Relaxed structures from a DFT study of gaseous RuHF3; name: trifluorohydridoruthenium

They can include metastable forms and fragments. An ion may have rearranged or come apart. Learned potentials proposed many of the starting structures.

The neutral form of RuHF3 (3 F, 1 H and 1 Ru atoms, singlet), relaxed in ωB97X-D3(BJ):
5
pbc="F F F"
Ru 0.042 -0.035 -0.181
H -0.29 0.239 1.269
F -1.493 -0.915 -0.562
F 0.197 1.7 -0.673
F 1.544 -0.99 0.146

The cation of RuHF3 (3 F, 1 H and 1 Ru atoms, charge +1, doublet), relaxed in ωB97X-D3(BJ):
5
pbc="F F F"
Ru -0.008 -0.005 -0.256
H -0.34 0.253 1.218
F -1.414 -0.993 -0.509
F 0.312 1.67 -0.587
F 1.45 -0.925 0.135

The anion of RuHF3 (3 F, 1 H and 1 Ru atoms, charge -1, quartet), relaxed in ωB97X-D3(BJ):
5
pbc="F F F"
Ru 0.001 -0.092 -0.019
H -0.335 -0.847 1.386
F -1.845 -0.17 -0.459
F 0.328 1.42 -1.256
F 1.851 -0.311 0.349
